Relaxed crystal structures

KCu4Sb2 (R-3m), relaxed in r2SCAN:
{"group": "R-3m", "cell": {"a": 4.264, "c": 27.53}, "sites": [["K", "3a", 0, 0, 0], ["Cu", "6c", 0, 0, 0.1442], ["Cu", "6c", 0, 0, 0.454], ["Sb", "6c", 0, 0, 0.2411]]}
